Relaxed structures from a DFT study of an O vacancy near the interface of amorphous ZrO2 on amorphous Al2O3

They can include metastable forms and reference structures, such as a clean host or a free molecule. Learned potentials proposed many of the starting structures, and made any amorphous part.

A periodic cell (Al52O157Zr40, charge +1, net moment 1 μB), relaxed in r2SCAN:
249
Lattice="11 0 0 0 11 0 0 0 23.5601" pbc="T T T"
O 0.687 4.489 0.141
Al 3.261 7.117 0.093
Zr 0.001 6.54 0.163
Zr 4.61 2.224 0.419
Zr 1.096 9.445 0.373
O 9.589 3.075 0.519
O 7.042 7.225 0.513
O 2.299 0.128 0.573
O 3.707 5.395 0.561
Zr 8.112 1.762 0.823
O 10.07 8.274 1.042
Zr 8.005 8.889 1.062
Zr 4.461 9.963 1.058
O 1.636 7.535 1.289
O 4.35 7.759 1.431
O 8.575 10.908 1.424
O 7.422 4.97 1.587
O 0.833 1.925 1.651
O 6.291 9.796 1.771
Zr 5.342 5.777 1.871
O 4.322 1.047 1.994
O 4.988 3.65 1.999
O 10.198 5.847 2.111
Zr 10.988 3.781 2.152
O 0.743 9.806 2.385
O 6.942 1.593 2.595
O 3.318 9.851 2.747
Zr 2.072 0.588 2.75
Zr 10.63 8.057 3.042
O 1.61 4.301 3.064
O 8.486 8.918 3.112
Zr 2.965 7.914 3.283
Zr 8.293 5.343 3.377
O 3.932 6.131 3.383
O 6.64 6.699 3.373
Zr 7.426 10.761 3.458
Zr 5.178 2.371 3.58
O 9.485 3.602 3.572
O 1.231 7.064 3.938
O 9.075 0.766 4.147
O 3.284 1.602 4.105
O 6.938 3.928 4.206
O 0.962 0.784 4.438
O 9.388 6.955 4.393
O 6.013 9.558 4.442
Zr 2.655 4.968 4.59
O 4.402 3.894 4.706
Zr 7.445 7.939 4.866
O 10.873 8.983 4.95
Zr 8.344 2.511 5.013
O 6.481 1.453 5.169
O 3.421 8.337 5.231
Zr 10.392 10.868 5.472
O 8.415 9.741 5.595
O 1.786 3.42 5.675
O 7.526 5.989 5.704
Zr 2.336 1.444 5.951
Zr 5.845 4.738 5.973
Zr 10.914 7.159 6.033
Zr 4.778 9.493 6.13
O 1.618 5.924 6.16
O 4.143 0.461 6.304
O 10.001 1.959 6.267
O 10.215 5.186 6.309
O 4.19 5.906 6.448
O 7.688 3.486 6.712
O 6.501 8.336 6.657
O 1.298 10.898 6.729
O 4.851 3.313 7.216
Zr 0.765 4.187 7.267
Zr 5.771 1.487 7.442
O 1.121 8.127 7.401
Zr 8.496 5.283 7.532
O 9.919 10.47 7.535
Zr 2.925 6.952 7.572
O 9.385 7.357 7.627
Zr 7.818 9.725 7.556
O 7.787 0.839 7.69
O 1.553 2.35 7.94
O 5.829 10.394 7.894
O 6.43 5.364 7.979
O 3.76 8.783 7.985
Zr 9.567 1.638 8.253
O 10.016 3.76 8.434
Zr 0.728 9.904 8.371
O 1.544 5.595 8.587
O 4.029 1.081 8.917
Zr 5.095 4.33 9.044
O 6.197 2.533 9.208
O 10.977 0.728 9.529
O 4 6.216 9.504
O 8.404 9.294 9.479
Zr 4.376 10.106 9.507
O 8.622 5.63 9.564
Zr 2.278 1.866 9.793
O 3.216 3.717 9.763
O 2.203 10.465 9.772
Zr 9.507 7.487 9.895
O 0.114 8.75 9.981
O 8.936 2.196 10.137
O 5.779 8.508 10.204
Zr 2.092 5.388 10.542
O 5.93 0.021 10.601
O 0.853 3.711 10.637
Zr 9.592 4.08 10.614
O 2.227 7.461 10.826
Zr 5.638 1.942 11.081
O 5.585 4.096 11.072
O 10.691 6.074 11.084
Zr 4.431 7.387 11.214
Zr 7.304 9.624 11.18
Zr 1.631 9.272 11.437
O 3.758 9.329 11.438
Zr 10.165 0.889 11.466
O 3.726 1.642 11.479
O 8.48 7.848 11.594
O 1.304 1.431 11.763
O 8.23 0.344 11.948
O 8.232 4.465 12.115
O 10.189 2.762 12.282
Al 6.515 4.864 12.286
O 3.324 5.761 12.269
O 6.15 6.596 12.256
O 10.931 10.116 12.302
Al 0.89 3.2 12.37
Al 2.749 1.248 12.932
O 6.454 2.086 12.938
Al 10.68 6.283 12.873
Al 7.564 7.363 13.122
O 0.696 4.84 13.197
O 6.983 9.11 13.16
O 2.113 10.429 13.384
Al 8.096 1.326 13.529
O 2.214 2.92 13.55
O 9.039 6.28 13.693
O 4.211 0.643 13.868
O 9.809 0.741 13.866
Al 3.075 6.328 13.909
O 6.632 4.592 14.037
O 3.591 8.075 14.044
Al 8.402 4.534 14.148
Al 0.3 10.662 14.062
Al 5.614 1.514 14.416
Al 3.581 9.971 14.413
O 8.636 2.807 14.463
O 7.02 0.451 14.729
O 4.527 5.832 14.769
Al 6.87 9.683 14.836
Al 1.52 4.041 14.867
O 6.803 7.335 14.918
O 0.865 1.172 15.059
Al 10.215 2.102 15.091
O 2.038 5.762 15.248
Al 4.976 7.557 15.217
Al 5.513 4.557 15.372
O 5.174 9.458 15.381
O 10.819 9.614 15.394
O 10.819 3.819 15.47
O 5.248 2.795 15.589
O 8.229 9.173 15.845
O 8.414 5.177 15.98
O 3.021 10.692 15.953
Al 8.204 7.303 16.108
Al 2.18 1.265 16.235
O 2.377 3.128 16.177
O 9.976 7.055 16.382
O 9.647 1.206 16.514
Al 10.225 5.163 16.609
Al 9.321 10.406 16.56
Al 0.057 8.431 16.686
O 4.323 7.379 16.857
Al 2.261 6.211 17.008
O 5.878 4.866 17.109
Al 4.311 10.261 17.195
O 1.624 7.88 17.337
O 5.26 0.698 17.395
Al 5.502 2.364 17.358
Al 7.66 4.624 17.54
O 0.71 5.463 17.519
O 7.244 2.813 17.563
O 7.352 7.138 17.688
Al 8.523 1.638 17.773
O 10.35 9.669 17.818
O 8.026 10.96 17.828
O 2.467 1.485 17.942
Al 2.526 3.329 17.969
Al 5.61 7.605 18.025
O 9.565 4.339 18.108
O 3.192 5.134 18.071
O 5.546 9.333 18.191
O 2.962 10.031 18.413
O 4.391 3.118 18.597
Al 4.896 4.941 18.658
Al 2.119 8.614 18.884
Al 6.899 10.201 18.91
O 1.141 3.508 19.126
Al 0.137 5.018 19.213
O 9.13 2.035 19.349
O 7.607 5.087 19.276
O 5.296 6.557 19.375
Al 10.671 10.342 19.432
Al 2.652 0.466 19.468
Al 7.999 6.921 19.472
O 9.731 6.814 19.651
O 7.649 8.802 19.712
O 0.826 0.601 19.752
Al 8.798 3.811 19.802
O 0.667 8.951 19.843
O 1.121 6.211 20.153
O 3.039 7.888 20.17
O 6.671 0.399 20.272
Al 0.953 2.28 20.39
O 2.709 1.972 20.48
O 5.315 4.402 20.457
Al 3.94 3.182 20.596
Al 10.996 7.515 20.601
O 9.418 10.748 20.576
Al 8.236 1.249 20.727
O 10.245 4.222 20.742
O 3.717 10.606 20.773
Al 2.677 6.285 21.015
O 7.812 3.015 21.072
Al 5.686 6.054 21.192
O 7.248 6.916 21.198
O 2.954 4.502 21.354
Al 7.219 8.655 21.418
Al 3.937 8.85 21.395
Al 5.248 0.254 21.451
O 5.034 2.192 21.604
O 5.637 9.336 21.7
Al 6.347 3.433 21.853
O 4.297 6.93 21.954
O 0.403 2.385 22.098
O 0.032 8.043 22.3
Al 9.492 10.591 22.328
O 8.426 0.975 22.498
Al 10.308 3.83 22.554
O 6.329 5.039 22.61
O 8.368 9.258 22.605
O 1.919 6.334 22.664
O 9.374 5.482 22.942
O 3.078 8.903 23.049
Al 2.455 4.527 23.123
O 0.03 10.934 23.072
O 5.078 0.322 23.233
O 2.728 2.754 23.436
Al 1.238 1.509 23.481
O 6.556 2.675 23.512
Al 7.704 5.691 23.508

A periodic cell (Al52O157Zr40, charge +2), relaxed in r2SCAN:
249
Lattice="11 0 0 0 11 0 0 0 23.5601" pbc="T T T"
O 0.683 4.482 0.146
Al 3.258 7.11 0.102
Zr 10.994 6.529 0.164
Zr 4.612 2.222 0.42
Zr 1.089 9.436 0.362
O 9.587 3.067 0.524
O 7.014 7.216 0.503
O 2.3 0.117 0.569
O 3.702 5.393 0.572
Zr 8.108 1.753 0.823
O 10.048 8.263 1.03
Zr 7.986 8.875 1.056
Zr 4.446 9.961 1.059
O 1.611 7.529 1.313
O 4.334 7.757 1.445
O 8.55 10.893 1.418
O 0.831 1.918 1.645
O 7.415 4.97 1.58
O 6.275 9.782 1.777
Zr 5.341 5.778 1.868
O 4.314 1.046 1.994
O 4.979 3.65 2
Zr 10.973 3.765 2.146
O 10.191 5.839 2.11
O 0.731 9.806 2.374
O 6.939 1.596 2.602
Zr 2.063 0.58 2.745
O 3.31 9.846 2.756
O 1.611 4.295 3.034
Zr 10.62 8.056 3.016
O 8.478 8.909 3.106
Zr 2.962 7.918 3.295
Zr 8.285 5.342 3.366
O 3.933 6.137 3.398
O 6.637 6.709 3.359
Zr 7.406 10.747 3.438
Zr 5.17 2.369 3.576
O 9.467 3.599 3.569
O 1.218 7.056 3.965
O 9.055 0.758 4.112
O 3.303 1.555 4.123
O 6.91 3.928 4.193
O 0.94 0.815 4.407
O 9.387 6.953 4.384
O 5.995 9.56 4.447
Zr 2.636 4.963 4.558
O 4.366 3.879 4.714
Zr 7.439 7.937 4.853
O 10.87 8.992 4.913
Zr 8.311 2.493 4.978
O 6.45 1.457 5.175
O 3.417 8.352 5.253
Zr 10.383 10.873 5.428
O 8.401 9.743 5.585
O 1.746 3.423 5.65
O 7.514 5.982 5.673
Zr 2.335 1.465 5.939
Zr 5.811 4.734 5.965
Zr 10.961 7.162 5.968
Zr 4.778 9.515 6.14
O 9.97 1.926 6.222
O 1.65 5.92 6.157
O 10.249 5.224 6.34
O 4.123 0.485 6.41
O 4.203 5.925 6.469
O 7.678 3.483 6.696
O 6.491 8.338 6.653
O 1.284 10.917 6.672
O 4.841 3.336 7.236
Zr 0.822 4.203 7.276
O 1.117 8.13 7.373
Zr 5.782 1.512 7.465
Zr 8.474 5.276 7.458
Zr 7.832 9.69 7.544
O 9.93 10.452 7.521
Zr 2.935 6.976 7.563
O 9.338 7.426 7.588
O 7.782 0.808 7.662
O 6.406 5.402 7.949
O 5.848 10.388 7.925
O 1.651 2.365 7.951
O 3.743 8.817 7.995
Zr 9.567 1.576 8.191
Zr 0.781 9.934 8.327
O 10.065 3.692 8.364
O 1.595 5.612 8.599
O 4.157 1.149 9.107
Zr 5.096 4.395 9.055
O 6.229 2.601 9.184
O 10.988 0.722 9.509
O 8.617 5.593 9.461
O 8.398 9.259 9.525
Zr 4.42 10.113 9.515
O 3.918 6.34 9.595
Zr 9.558 7.491 9.732
O 2.244 10.527 9.727
O 3.249 3.774 9.825
Zr 2.292 1.948 9.861
O 0.157 8.773 9.921
O 8.884 2.158 10.044
O 5.783 8.506 10.277
Zr 9.634 3.989 10.409
O 0.845 3.675 10.594
Zr 1.976 5.473 10.617
O 5.975 0.024 10.687
O 10.732 6.082 10.762
Zr 5.557 1.973 11.009
O 5.752 4.144 11.042
O 2.102 7.486 11.224
Zr 7.305 9.611 11.197
Zr 4.393 7.405 11.321
Zr 10.164 0.848 11.426
Zr 1.642 9.39 11.404
O 3.76 9.371 11.41
O 3.666 1.753 11.586
O 8.739 7.604 11.71
O 1.241 1.448 11.816
O 8.268 0.305 11.95
O 8.479 4.79 12.062
O 10.063 2.732 12.162
Al 6.671 4.938 12.243
O 3.345 5.66 12.269
O 6.173 6.64 12.289
O 10.919 10.071 12.317
Al 0.704 3.333 12.384
Al 9.893 6.074 12.401
O 6.453 2.073 12.87
O 0.303 5.018 12.918
Al 2.651 1.36 13.006
Al 7.542 7.377 13.224
O 7.072 9.107 13.173
O 2.1 10.425 13.38
Al 8.104 1.343 13.488
O 2.038 3.087 13.547
O 9.832 0.763 13.862
Al 3.112 6.248 13.895
O 8.926 6.354 13.91
O 4.105 0.751 13.965
O 6.709 4.602 13.989
O 3.596 8.02 13.979
Al 0.296 10.657 14.06
Al 8.442 4.569 14.325
Al 5.607 1.543 14.372
O 8.659 2.823 14.443
Al 3.558 9.994 14.406
O 7.012 0.47 14.687
O 4.552 5.815 14.786
Al 6.867 9.71 14.842
O 0.909 1.177 15.044
Al 1.538 3.996 15.018
O 6.757 7.36 14.976
Al 10.225 2.094 15.095
O 2.026 5.726 15.21
Al 4.947 7.568 15.21
O 5.151 9.467 15.301
Al 5.588 4.575 15.353
O 10.82 9.606 15.394
O 10.815 3.831 15.471
O 5.312 2.832 15.555
O 8.225 9.19 15.848
O 2.963 10.591 15.978
O 8.417 5.148 16.061
Al 8.206 7.329 16.122
O 2.434 3.062 16.21
Al 2.197 1.195 16.267
O 9.968 7.062 16.443
O 9.661 1.21 16.519
Al 9.324 10.41 16.568
Al 10.232 5.189 16.653
Al 0.058 8.437 16.707
O 4.294 7.401 16.853
Al 2.289 6.215 17
O 5.897 4.873 17.111
Al 4.288 10.243 17.205
O 5.211 0.704 17.279
Al 5.51 2.359 17.322
O 1.626 7.872 17.34
O 0.745 5.444 17.508
O 7.249 2.803 17.576
Al 7.653 4.608 17.594
O 7.355 7.141 17.701
Al 8.536 1.639 17.786
O 10.358 9.687 17.824
O 8.023 10.966 17.825
O 2.463 1.441 17.968
Al 2.566 3.285 18
O 3.207 5.115 18.05
Al 5.608 7.6 18.017
O 9.598 4.34 18.145
O 5.568 9.339 18.159
O 2.977 10.012 18.449
O 4.407 3.096 18.581
Al 4.899 4.928 18.653
Al 2.121 8.596 18.895
Al 6.92 10.184 18.918
O 1.165 3.491 19.128
Al 0.167 4.998 19.218
O 7.621 5.079 19.309
O 9.143 2.032 19.36
O 5.291 6.55 19.366
Al 10.676 10.337 19.45
Al 2.652 0.444 19.505
Al 8.003 6.919 19.483
O 9.732 6.813 19.664
O 7.654 8.793 19.722
O 0.83 0.59 19.788
Al 8.825 3.809 19.828
O 0.667 8.94 19.844
O 1.132 6.206 20.149
O 3.042 7.878 20.182
O 6.669 0.396 20.263
Al 0.958 2.275 20.405
O 5.313 4.393 20.447
O 2.718 1.97 20.487
Al 3.945 3.178 20.619
Al 0 7.506 20.607
O 9.411 10.74 20.58
Al 8.237 1.242 20.732
O 10.278 4.211 20.756
O 3.715 10.6 20.801
Al 2.68 6.279 21.028
O 7.83 3.011 21.087
Al 5.681 6.044 21.189
O 7.243 6.906 21.202
O 2.957 4.498 21.367
Al 7.215 8.643 21.427
Al 3.937 8.841 21.407
Al 5.255 0.244 21.461
O 5.044 2.186 21.612
O 5.638 9.331 21.702
Al 6.358 3.423 21.858
O 4.298 6.922 21.962
O 0.406 2.374 22.108
O 0.041 8.039 22.305
Al 9.485 10.582 22.334
O 8.415 0.962 22.501
Al 10.313 3.819 22.563
O 6.319 5.029 22.605
O 8.366 9.245 22.607
O 1.916 6.329 22.675
O 9.368 5.473 22.94
Al 2.453 4.52 23.136
O 3.074 8.891 23.058
O 0.023 10.927 23.075
O 5.088 0.316 23.242
O 2.731 2.747 23.439
Al 1.242 1.499 23.481
O 6.56 2.675 23.52
Al 7.695 5.687 23.497

A periodic cell (Al52O157Zr40, charge +1, net moment 1 μB), relaxed in r2SCAN:
249
Lattice="11 0 0 0 11 0 0 0 23.5601" pbc="T T T"
O 0.687 4.487 0.136
Al 3.259 7.113 0.082
Zr 10.998 6.535 0.155
Zr 4.605 2.231 0.414
Zr 1.093 9.441 0.364
O 9.588 3.074 0.522
O 3.701 5.389 0.547
O 7.037 7.226 0.505
O 2.298 0.125 0.556
Zr 8.106 1.762 0.83
O 10.06 8.263 1.03
Zr 4.456 9.961 1.04
Zr 7.999 8.889 1.059
O 1.63 7.525 1.281
O 4.347 7.752 1.416
O 8.566 10.903 1.41
O 0.834 1.922 1.639
O 7.416 4.963 1.581
O 6.282 9.794 1.766
Zr 5.332 5.772 1.861
O 4.31 1.05 1.981
O 4.976 3.65 1.992
Zr 10.98 3.774 2.148
O 10.201 5.84 2.101
O 0.739 9.791 2.374
O 6.928 1.586 2.587
Zr 2.07 0.579 2.735
O 3.309 9.843 2.713
Zr 10.616 8.034 3.026
O 1.607 4.291 3.05
O 8.476 8.908 3.102
Zr 2.948 7.909 3.256
Zr 8.273 5.323 3.379
O 3.92 6.125 3.371
O 6.623 6.69 3.354
Zr 7.395 10.747 3.457
Zr 5.168 2.365 3.572
O 9.473 3.59 3.567
O 1.213 7.042 3.935
O 9.056 0.75 4.114
O 3.295 1.562 4.105
O 6.915 3.909 4.192
O 0.948 0.778 4.409
O 9.374 6.935 4.374
O 5.994 9.535 4.436
Zr 2.645 4.963 4.577
O 4.384 3.885 4.7
Zr 7.43 7.922 4.841
O 10.858 8.959 4.926
Zr 8.318 2.488 4.992
O 6.463 1.428 5.146
O 3.399 8.364 5.173
Zr 10.377 10.844 5.428
O 1.793 3.387 5.647
O 8.388 9.728 5.569
O 7.515 5.963 5.668
Zr 2.328 1.41 5.933
Zr 5.809 4.734 5.974
Zr 10.928 7.135 6
O 1.614 5.897 6.146
Zr 4.755 9.453 6.131
O 9.982 1.907 6.233
O 4.128 0.432 6.333
O 10.21 5.192 6.317
O 4.179 5.91 6.47
O 6.49 8.292 6.637
O 7.68 3.477 6.692
O 1.285 10.85 6.677
O 4.863 3.317 7.222
Zr 0.775 4.134 7.239
Zr 5.755 1.468 7.44
O 1.094 8.077 7.407
Zr 8.475 5.277 7.486
Zr 7.819 9.655 7.534
O 9.912 10.425 7.489
O 7.762 0.786 7.646
Zr 2.876 6.887 7.639
O 9.33 7.387 7.613
O 1.589 2.287 7.923
O 5.838 10.345 7.885
O 6.42 5.394 7.962
O 3.739 8.751 7.974
Zr 9.533 1.542 8.2
Zr 0.744 9.892 8.341
O 10.009 3.66 8.353
O 1.578 5.444 8.559
O 4.108 1.079 8.952
Zr 5.119 4.355 9.07
O 6.211 2.549 9.171
O 10.896 0.623 9.513
O 8.665 5.58 9.515
O 8.423 9.287 9.493
Zr 4.409 10.065 9.482
O 3.913 6.31 9.612
O 2.229 10.481 9.7
Zr 2.366 1.921 9.781
O 3.293 3.715 9.782
Zr 9.527 7.487 9.852
O 0.174 8.705 9.963
O 8.862 2.141 10.07
O 5.79 8.486 10.257
Zr 9.657 3.948 10.411
O 0.786 3.682 10.531
O 5.978 0.016 10.591
Zr 2.016 5.492 10.637
Zr 5.673 1.936 11.037
O 5.848 4.122 11.032
O 10.703 6.092 10.997
Zr 7.299 9.578 11.177
Zr 4.402 7.374 11.341
Zr 10.157 0.816 11.433
O 2.113 7.475 11.424
Zr 1.655 9.371 11.42
O 3.768 9.36 11.38
O 3.772 1.687 11.512
O 8.533 7.792 11.634
O 1.331 1.42 11.706
O 8.252 0.306 11.959
O 10.153 2.692 12.171
O 8.539 4.716 12.191
Al 0.851 3.209 12.285
Al 6.7 4.926 12.274
O 3.458 5.666 12.335
O 6.198 6.617 12.31
O 10.942 10.084 12.347
Al 10.07 5.809 12.614
Al 2.75 1.296 12.925
O 6.5 2.098 12.908
O 0.477 4.825 13.13
Al 7.552 7.422 13.199
O 6.992 9.142 13.191
O 2.131 10.47 13.39
Al 8.121 1.325 13.513
O 2.126 2.953 13.525
O 4.21 0.698 13.889
O 9.82 0.749 13.888
Al 3.147 6.316 13.913
O 8.972 6.391 13.892
O 6.678 4.598 14.025
O 3.642 8.088 14.046
Al 0.31 10.678 14.084
Al 5.639 1.555 14.389
Al 8.402 4.548 14.356
Al 3.593 10.015 14.421
O 8.649 2.813 14.466
O 7.031 0.486 14.732
Al 1.463 4.063 14.84
O 4.551 5.86 14.854
Al 6.87 9.727 14.863
O 6.781 7.382 14.981
O 0.861 1.185 15.081
Al 10.22 2.105 15.11
O 2.011 5.786 15.184
Al 4.975 7.6 15.265
Al 5.549 4.577 15.379
O 5.175 9.506 15.408
O 10.836 9.608 15.4
O 10.779 3.851 15.489
O 5.282 2.823 15.584
O 8.236 9.209 15.861
O 3.016 10.71 15.958
O 8.402 5.172 16.068
Al 8.204 7.355 16.141
Al 2.188 1.287 16.234
O 2.353 3.156 16.154
O 9.652 1.229 16.539
O 9.961 7.072 16.45
Al 9.326 10.433 16.58
Al 10.226 5.192 16.659
Al 0.053 8.446 16.71
O 4.308 7.437 16.895
Al 2.263 6.227 16.974
O 5.89 4.878 17.128
Al 4.319 10.278 17.194
O 1.626 7.89 17.329
O 5.256 0.722 17.396
Al 5.507 2.383 17.36
O 0.731 5.471 17.517
O 7.248 2.828 17.596
Al 7.648 4.633 17.609
O 7.35 7.162 17.717
Al 8.53 1.656 17.801
O 10.354 9.692 17.829
O 8.031 10.981 17.845
O 2.475 1.511 17.935
Al 2.525 3.354 17.949
O 3.199 5.152 18.031
Al 5.609 7.633 18.057
O 9.587 4.362 18.153
O 5.556 9.362 18.21
O 2.966 10.048 18.407
O 4.384 3.138 18.591
Al 4.882 4.958 18.657
Al 2.134 8.623 18.875
Al 6.911 10.219 18.931
O 1.159 3.522 19.127
Al 0.159 5.027 19.225
O 7.625 5.108 19.323
O 9.146 2.055 19.371
O 5.287 6.564 19.384
Al 10.683 10.356 19.445
Al 2.659 0.482 19.461
Al 8.011 6.946 19.495
O 0.834 0.619 19.742
O 9.74 6.841 19.667
O 7.657 8.82 19.73
Al 8.824 3.832 19.836
O 0.685 8.967 19.84
O 1.137 6.233 20.14
O 3.052 7.9 20.162
O 6.681 0.419 20.283
Al 0.962 2.292 20.391
O 5.323 4.406 20.45
O 2.715 1.978 20.482
Al 3.945 3.188 20.588
Al 0.014 7.534 20.604
O 9.427 10.762 20.584
Al 8.247 1.263 20.743
O 10.276 4.24 20.759
O 3.723 10.617 20.766
Al 2.688 6.296 21.011
O 7.834 3.032 21.097
Al 5.688 6.056 21.194
O 7.243 6.929 21.205
O 2.958 4.51 21.34
Al 7.214 8.665 21.432
Al 3.937 8.864 21.392
Al 5.25 0.268 21.451
O 5.04 2.201 21.596
O 5.635 9.347 21.705
Al 6.352 3.437 21.857
O 4.296 6.932 21.951
O 0.399 2.381 22.093
O 0.047 8.056 22.301
Al 9.489 10.597 22.338
O 8.424 0.978 22.505
Al 10.31 3.827 22.563
O 6.325 5.043 22.61
O 8.372 9.261 22.605
O 1.915 6.332 22.652
O 9.369 5.48 22.939
O 3.074 8.901 23.04
Al 2.451 4.525 23.11
O 0.029 10.937 23.073
O 5.078 0.331 23.228
O 2.725 2.753 23.419
Al 1.237 1.504 23.472
O 6.554 2.677 23.512
Al 7.702 5.691 23.51

A periodic cell (Al52O157Zr40), relaxed in r2SCAN:
249
Lattice="11 0 0 0 11 0 0 0 23.5601" pbc="T T T"
O 0.694 4.495 0.139
Al 3.268 7.121 0.086
Zr 0.01 6.545 0.164
Zr 4.616 2.237 0.423
Zr 1.103 9.451 0.383
O 9.596 3.08 0.517
O 7.069 7.235 0.511
O 2.301 0.135 0.574
O 3.715 5.396 0.552
Zr 8.117 1.77 0.822
Zr 4.472 9.968 1.047
O 10.087 8.276 1.054
Zr 8.023 8.899 1.073
O 1.657 7.536 1.269
O 4.367 7.759 1.418
O 8.591 10.918 1.415
O 7.426 4.969 1.596
O 0.84 1.929 1.66
O 6.301 9.804 1.77
Zr 5.342 5.776 1.877
O 4.328 1.056 1.992
O 4.992 3.654 1.999
O 10.209 5.851 2.115
Zr 10.992 3.791 2.16
O 0.758 9.794 2.395
O 6.946 1.597 2.582
O 3.327 9.856 2.72
Zr 2.078 0.586 2.763
O 1.611 4.308 3.069
Zr 10.637 8.039 3.062
O 8.49 8.927 3.123
Zr 2.97 7.917 3.262
Zr 8.28 5.334 3.402
O 3.934 6.129 3.377
O 6.641 6.698 3.373
Zr 7.415 10.771 3.468
Zr 5.179 2.372 3.589
O 9.484 3.592 3.575
O 1.248 7.046 3.914
O 3.294 1.585 4.117
O 9.075 0.736 4.182
O 6.933 3.914 4.216
O 9.384 6.948 4.399
O 0.971 0.755 4.457
O 6.034 9.556 4.461
Zr 2.649 4.988 4.608
O 4.394 3.897 4.7
Zr 7.448 7.94 4.879
Zr 8.35 2.495 5.026
O 10.895 8.959 4.965
O 6.49 1.421 5.135
O 3.425 8.376 5.177
Zr 10.404 10.838 5.514
O 8.451 9.688 5.633
O 1.794 3.405 5.654
O 7.513 5.974 5.702
Zr 2.336 1.42 5.974
Zr 5.818 4.745 5.984
Zr 10.89 7.152 6.078
O 1.591 5.922 6.171
Zr 4.769 9.463 6.155
O 4.147 0.433 6.305
O 10.023 1.962 6.278
O 10.187 5.173 6.299
O 4.154 5.911 6.437
O 7.689 3.461 6.714
O 6.499 8.319 6.669
O 1.298 10.868 6.756
O 4.846 3.275 7.204
Zr 0.738 4.143 7.237
Zr 5.757 1.446 7.461
Zr 8.481 5.25 7.543
O 1.102 8.099 7.454
O 9.373 7.332 7.642
Zr 7.814 9.713 7.579
O 9.928 10.468 7.572
O 7.786 0.824 7.663
Zr 2.889 6.914 7.654
O 1.569 2.332 7.923
O 5.823 10.375 7.928
O 6.412 5.32 7.972
O 3.755 8.758 7.982
Zr 9.562 1.627 8.265
O 10 3.752 8.432
Zr 0.753 9.893 8.443
O 1.548 5.487 8.565
O 4.016 1.05 8.911
Zr 5.079 4.262 9.044
O 6.191 2.471 9.228
O 4.067 6.12 9.436
O 0.007 0.751 9.531
O 8.399 9.3 9.489
Zr 4.326 10.083 9.545
O 8.586 5.607 9.569
Zr 2.245 1.817 9.804
O 3.207 3.677 9.796
O 2.203 10.457 9.803
Zr 9.488 7.459 9.909
O 0.069 8.746 10.031
O 8.947 2.185 10.138
O 5.785 8.519 10.177
O 2.267 7.432 10.432
Zr 2.073 5.368 10.535
O 0.828 3.684 10.629
Zr 9.603 4.089 10.635
O 5.861 10.986 10.675
O 10.691 6.041 11.048
Zr 5.616 1.92 11.111
O 5.578 4.078 11.082
Zr 4.462 7.32 11.109
Zr 7.299 9.629 11.191
Zr 10.174 0.889 11.474
O 3.703 1.603 11.476
O 3.69 9.189 11.464
O 8.458 7.848 11.579
Zr 1.554 9.037 11.559
O 1.286 1.442 11.781
O 8.213 0.362 11.945
O 8.229 4.461 12.125
O 3.293 5.878 12.231
O 6.166 6.592 12.227
O 10.183 2.765 12.3
Al 6.516 4.86 12.285
O 10.924 10.128 12.297
Al 0.891 3.2 12.374
Al 2.728 1.223 12.932
Al 10.855 6.431 12.863
O 6.443 2.103 12.955
Al 7.582 7.352 13.12
O 0.741 4.845 13.173
O 7.001 9.107 13.171
O 2.097 10.431 13.398
Al 8.091 1.345 13.531
O 2.227 2.909 13.552
O 9.088 6.313 13.675
O 4.212 0.636 13.863
O 9.8 0.747 13.869
Al 2.952 6.437 13.88
O 6.643 4.628 14.042
Al 8.431 4.569 14.116
O 3.556 8.134 14.128
Al 0.296 10.669 14.059
Al 5.603 1.516 14.425
Al 3.563 9.982 14.429
O 8.634 2.831 14.463
O 7.017 0.46 14.731
O 4.467 5.855 14.708
Al 1.53 4.061 14.846
Al 6.868 9.686 14.843
O 6.788 7.337 14.92
O 0.857 1.187 15.06
Al 10.213 2.121 15.082
Al 4.952 7.557 15.211
Al 5.475 4.597 15.335
O 2.017 5.777 15.268
O 5.179 9.479 15.417
O 10.807 9.646 15.411
O 10.826 3.836 15.46
O 5.232 2.822 15.572
O 8.229 9.177 15.848
O 8.425 5.207 15.973
O 3.02 10.724 15.962
Al 8.21 7.301 16.092
Al 2.174 1.29 16.232
O 2.373 3.149 16.178
O 9.983 7.071 16.393
O 9.644 1.221 16.508
Al 9.329 10.415 16.55
Al 10.233 5.179 16.6
Al 0.059 8.446 16.684
O 4.331 7.369 16.863
Al 2.256 6.223 17.011
O 5.866 4.881 17.085
Al 4.33 10.277 17.177
Al 5.498 2.395 17.337
O 1.626 7.896 17.34
O 5.259 0.727 17.382
O 7.242 2.831 17.549
Al 7.654 4.641 17.517
O 0.709 5.476 17.532
O 7.36 7.15 17.684
Al 8.516 1.65 17.76
O 10.349 9.681 17.824
O 8.026 10.971 17.821
O 2.461 1.505 17.942
Al 2.519 3.349 17.967
Al 5.621 7.619 18.017
O 9.566 4.347 18.101
O 3.187 5.151 18.084
O 5.553 9.348 18.197
O 2.977 10.044 18.408
O 4.392 3.137 18.593
Al 4.897 4.962 18.646
Al 2.128 8.631 18.88
Al 6.913 10.207 18.91
O 1.14 3.519 19.134
Al 0.131 5.03 19.215
O 9.125 2.042 19.338
O 7.605 5.097 19.259
O 5.305 6.572 19.37
Al 10.677 10.352 19.433
Al 2.662 0.478 19.459
Al 8.005 6.93 19.462
O 9.737 6.816 19.652
O 7.666 8.813 19.713
O 0.835 0.608 19.756
Al 8.796 3.819 19.785
O 0.674 8.961 19.845
O 1.123 6.216 20.157
O 3.043 7.896 20.166
O 6.678 0.406 20.271
Al 0.964 2.286 20.392
O 2.72 1.98 20.476
O 5.322 4.416 20.454
Al 3.951 3.192 20.583
Al 0.002 7.523 20.6
O 9.426 10.763 20.579
Al 8.24 1.26 20.721
O 10.237 4.228 20.741
O 3.726 10.614 20.769
Al 2.683 6.29 21.007
O 7.811 3.025 21.06
Al 5.696 6.064 21.186
O 7.256 6.925 21.188
O 2.961 4.507 21.348
Al 5.255 0.265 21.448
Al 7.23 8.662 21.42
Al 3.945 8.858 21.39
O 5.042 2.203 21.595
O 5.646 9.343 21.699
Al 6.352 3.444 21.85
O 4.304 6.936 21.947
O 0.411 2.392 22.098
O 0.033 8.046 22.301
Al 9.494 10.606 22.332
O 8.428 0.989 22.492
Al 10.312 3.838 22.553
O 6.342 5.051 22.607
O 8.377 9.268 22.607
O 1.926 6.337 22.655
O 9.381 5.486 22.946
O 3.088 8.911 23.043
Al 2.46 4.532 23.117
O 0.033 10.94 23.077
O 5.086 0.335 23.228
O 2.732 2.759 23.436
Al 1.241 1.516 23.489
O 6.561 2.686 23.507
Al 7.714 5.692 23.521
